Relaxed structures from a DFT study of Ge on Al's site next to Si on Al's site in AlN (P63mc)

They can include metastable forms, forms that only their symmetry keeps from distorting, and reference structures, such as a clean host or a free molecule. Many lattices were held, and may come from another functional. Learned potentials proposed many of the starting structures, and made any amorphous part.

A supercell with the defect (34 Al, 1 Ge, 36 N and 1 Si atoms), relaxed in HSE06:
72
Lattice="-7.7678 -2.6908 -4.9789 7.7678 2.6908 -4.9789 4.6607 -8.0725 4.9789" pbc="T T T"
N 1.487 -0.875 -8.058
N -1.672 -0.954 -7.997
Al -0.021 -1.816 -7.451
Si -3.106 -1.744 -7.278
N 3.036 -1.834 -5.737
N 1.572 -4.495 -5.563
N 4.662 -4.486 -5.55
N -0.016 -1.791 -5.561
N 4.657 0.877 -5.649
N -1.456 -4.548 -5.467
N -3.111 -1.587 -5.516
Al -3.106 -3.574 -5.185
Al 1.553 -6.28 -4.965
Al 4.658 -6.28 -4.966
Al 0.037 -3.589 -4.955
Al 3.111 -3.571 -4.994
Al 1.566 -0.913 -4.997
Al 6.172 1.76 -4.982
Ge 4.64 -0.993 -4.935
Al -1.514 -0.836 -4.931
N -3.114 -3.576 -3.206
N -4.656 -6.321 -3.087
N -1.544 -6.334 -3.077
N 1.557 -6.27 -3.065
N 4.649 -6.283 -3.066
N 7.741 -6.268 -3.058
N 0.033 -3.566 -3.078
N 6.211 -3.551 -3.069
N 3.123 -3.548 -3.079
N -1.533 -0.886 -3.061
N 1.582 -0.902 -3.083
N 7.747 -0.904 -3.087
Al -4.672 -4.485 -2.627
Al -1.558 -4.484 -2.617
Al -3.109 -1.815 -2.556
Al -3.105 -7.184 -2.471
Al 0.014 -7.162 -2.458
Al 3.095 -7.16 -2.466
Al 6.203 -7.174 -2.463
Al 1.565 -4.467 -2.479
Al 4.662 -4.469 -2.491
Al 7.764 -4.479 -2.464
Al 0.011 -1.792 -2.477
Al 9.32 -1.796 -2.483
Al 3.116 -1.771 -2.403
Al 6.224 -1.778 -2.388
N 4.675 -0.754 -2.21
N -1.514 -4.506 -0.74
N -1.551 -9.862 -0.583
N 6.225 -7.177 -0.556
N -0.016 -7.146 -0.571
N 3.129 -7.141 -0.576
N 1.547 -4.501 -0.585
N 4.67 -4.484 -0.594
N 7.788 -4.527 -0.562
N 10.874 -4.504 -0.554
N -0.034 -1.791 -0.573
N 3.011 -1.844 -0.498
Al -0.046 -8.911 0.049
Al 1.552 -6.278 0.019
Al 4.678 -6.262 0.018
Al 7.805 -6.321 0.001
Al -1.564 -6.242 -0.005
Al -0.015 -3.599 -0.025
Al 3.097 -3.618 0.013
Al 6.235 -3.628 0.022
Al 1.511 -0.896 0.022
N 1.558 -6.288 1.921
N 4.687 -6.29 1.922
N 7.886 -6.34 1.963
Al 3.115 -7.177 2.519
Al 6.234 -7.197 2.506

A supercell with the defect (34 Al, 1 Ge, 36 N and 1 Si atoms), relaxed in PBEsol:
72
Lattice="-7.7678 -2.6908 -4.9789 7.7678 2.6908 -4.9789 4.6607 -8.0725 4.9789" pbc="T T T"
N 1.487 -0.873 -8.058
N -1.668 -0.951 -8
Al -0.02 -1.814 -7.452
Si -3.106 -1.74 -7.283
N 3.028 -1.837 -5.739
N 1.571 -4.496 -5.564
N -0.018 -1.791 -5.561
N 4.658 0.875 -5.641
N -1.459 -4.545 -5.468
N 4.662 -4.486 -5.548
N -3.111 -1.593 -5.515
Al -3.105 -3.571 -5.181
Al 1.552 -6.279 -4.966
Al 4.658 -6.28 -4.966
Al 0.037 -3.587 -4.956
Al 3.11 -3.571 -4.995
Al 1.564 -0.914 -4.998
Al 6.173 1.761 -4.981
Ge 4.637 -1 -4.914
Al -1.513 -0.837 -4.929
N -3.114 -3.575 -3.208
N -4.655 -6.321 -3.088
N -1.546 -6.333 -3.076
N 1.556 -6.27 -3.065
N 4.65 -6.283 -3.066
N 7.742 -6.269 -3.054
N 0.033 -3.565 -3.077
N 6.212 -3.552 -3.07
N 3.122 -3.549 -3.08
N -1.535 -0.887 -3.056
N 1.581 -0.901 -3.084
N 7.749 -0.904 -3.089
Al -4.673 -4.484 -2.63
Al -1.558 -4.483 -2.617
Al -3.106 -7.184 -2.47
Al 0.013 -7.161 -2.459
Al 3.097 -7.161 -2.467
Al 6.203 -7.173 -2.46
Al 1.565 -4.468 -2.479
Al 4.662 -4.471 -2.493
Al 7.765 -4.48 -2.464
Al -3.109 -1.817 -2.55
Al 0.012 -1.791 -2.476
Al 9.32 -1.795 -2.484
Al 3.112 -1.775 -2.407
Al 6.229 -1.782 -2.391
N 4.676 -0.757 -2.227
N -1.508 -4.507 -0.74
N -1.55 -9.861 -0.585
N 6.224 -7.176 -0.553
N -0.015 -7.148 -0.571
N 3.128 -7.142 -0.577
N 1.549 -4.501 -0.585
N 4.67 -4.483 -0.597
N 7.787 -4.527 -0.561
N 10.874 -4.504 -0.552
N -0.032 -1.79 -0.572
N 3.015 -1.841 -0.499
Al 1.552 -6.279 0.019
Al 4.676 -6.261 0.018
Al 7.804 -6.32 0.003
Al -1.564 -6.242 -0.005
Al -0.013 -3.598 -0.026
Al 3.099 -3.619 0.012
Al 6.234 -3.628 0.021
Al 1.512 -0.893 0.02
Al -0.047 -8.912 0.051
N 1.558 -6.288 1.922
N 4.685 -6.289 1.922
N 7.883 -6.336 1.96
Al 3.115 -7.177 2.521
Al 6.233 -7.195 2.503

A supercell with the defect (34 Al, 1 Ge, 36 N and 1 Si atoms), relaxed in RPBE:
72
Lattice="-7.7678 -2.6908 -4.9789 7.7678 2.6908 -4.9789 4.6607 -8.0725 4.9789" pbc="T T T"
N 1.486 -0.872 -8.059
N -1.667 -0.949 -8
Al -0.02 -1.814 -7.452
Si -3.105 -1.737 -7.282
N 3.015 -1.843 -5.744
N 1.57 -4.498 -5.564
N -0.021 -1.791 -5.561
N 4.658 0.876 -5.636
N -1.46 -4.545 -5.468
N 4.662 -4.486 -5.548
N -3.112 -1.594 -5.512
Al -3.104 -3.57 -5.18
Al 1.552 -6.281 -4.965
Al 4.658 -6.279 -4.966
Al 0.038 -3.587 -4.957
Al 3.109 -3.572 -4.995
Al 1.561 -0.914 -4.998
Al 6.174 1.761 -4.98
Ge 4.635 -1.011 -4.908
Al -1.514 -0.836 -4.927
N -3.114 -3.576 -3.206
N -4.655 -6.321 -3.089
N -1.546 -6.334 -3.077
N 1.556 -6.27 -3.064
N 4.65 -6.282 -3.066
N 7.742 -6.27 -3.052
N 0.034 -3.564 -3.078
N 6.213 -3.552 -3.069
N 3.122 -3.549 -3.08
N -1.535 -0.887 -3.054
N 1.581 -0.9 -3.085
N 7.75 -0.903 -3.089
Al -4.674 -4.485 -2.632
Al -1.557 -4.484 -2.618
Al -3.106 -7.183 -2.47
Al 0.013 -7.161 -2.458
Al 3.097 -7.16 -2.467
Al 6.202 -7.173 -2.46
Al 1.565 -4.467 -2.479
Al 4.662 -4.47 -2.494
Al 7.765 -4.48 -2.463
Al -3.109 -1.819 -2.546
Al 0.012 -1.791 -2.476
Al 9.321 -1.795 -2.484
Al 3.113 -1.774 -2.41
Al 6.23 -1.781 -2.393
N 4.678 -0.754 -2.239
N -1.498 -4.511 -0.742
N -1.55 -9.86 -0.584
N 6.223 -7.176 -0.553
N -0.014 -7.149 -0.569
N 3.128 -7.141 -0.576
N 1.551 -4.501 -0.585
N 4.671 -4.483 -0.598
N 7.787 -4.527 -0.561
N 10.875 -4.504 -0.551
N -0.032 -1.79 -0.572
N 3.016 -1.84 -0.5
Al 1.552 -6.279 0.019
Al 4.676 -6.261 0.018
Al 7.803 -6.32 0.004
Al -1.563 -6.242 -0.005
Al -0.01 -3.598 -0.026
Al 3.101 -3.619 0.01
Al 6.234 -3.629 0.021
Al 1.512 -0.892 0.019
Al -0.048 -8.912 0.053
N 1.558 -6.289 1.922
N 4.685 -6.289 1.923
N 7.881 -6.335 1.961
Al 3.115 -7.177 2.521
Al 6.233 -7.194 2.503

A supercell with the defect (34 Al, 1 Ge, 36 N and 1 Si atoms), relaxed in r2SCAN:
72
Lattice="-7.7678 -2.6908 -4.9789 7.7678 2.6908 -4.9789 4.6607 -8.0725 4.9789" pbc="T T T"
N 1.488 -0.875 -8.058
N -1.668 -0.952 -8
Al -0.02 -1.815 -7.45
Si -3.106 -1.746 -7.281
N 3.026 -1.839 -5.736
N 4.658 0.89 -5.653
N 1.571 -4.496 -5.563
N 4.663 -4.485 -5.55
N -0.017 -1.792 -5.56
N -1.457 -4.547 -5.467
N -3.111 -1.592 -5.515
Al -3.106 -3.575 -5.184
Al 1.553 -6.28 -4.965
Al 4.658 -6.279 -4.965
Al 0.037 -3.589 -4.954
Al 3.11 -3.573 -4.993
Al 1.564 -0.913 -4.996
Al 6.174 1.762 -4.983
Ge 4.64 -0.99 -4.932
Al -1.515 -0.837 -4.931
N -3.114 -3.576 -3.203
N -4.656 -6.321 -3.087
N -1.545 -6.333 -3.078
N 1.556 -6.27 -3.065
N 4.649 -6.282 -3.066
N 7.74 -6.268 -3.06
N 0.033 -3.566 -3.078
N 6.211 -3.551 -3.069
N 3.123 -3.548 -3.079
N -1.533 -0.885 -3.062
N 1.581 -0.901 -3.082
N 7.748 -0.904 -3.086
Al -4.673 -4.485 -2.624
Al -1.557 -4.484 -2.614
Al -3.109 -1.814 -2.556
Al -3.105 -7.184 -2.471
Al 0.014 -7.161 -2.459
Al 3.096 -7.159 -2.466
Al 6.202 -7.174 -2.463
Al 1.565 -4.467 -2.478
Al 4.662 -4.469 -2.49
Al 7.764 -4.48 -2.465
Al 0.011 -1.792 -2.477
Al 9.321 -1.796 -2.482
Al 3.112 -1.774 -2.4
Al 6.227 -1.78 -2.386
N 4.674 -0.759 -2.218
N -1.503 -4.512 -0.74
N -1.551 -9.862 -0.583
N 6.225 -7.176 -0.557
N -0.014 -7.149 -0.572
N 3.128 -7.142 -0.577
N 1.549 -4.501 -0.585
N 4.67 -4.483 -0.594
N 7.786 -4.525 -0.563
N 10.875 -4.502 -0.555
N -0.033 -1.792 -0.573
N 3.011 -1.844 -0.497
Al -0.046 -8.912 0.049
Al 1.552 -6.278 0.019
Al 4.677 -6.263 0.018
Al 7.803 -6.318 0
Al -1.562 -6.244 -0.005
Al -0.013 -3.599 -0.023
Al 3.098 -3.619 0.015
Al 6.234 -3.627 0.023
Al 1.511 -0.896 0.023
N 1.558 -6.288 1.921
N 4.686 -6.289 1.921
N 7.882 -6.338 1.96
Al 3.115 -7.177 2.519
Al 6.232 -7.197 2.506
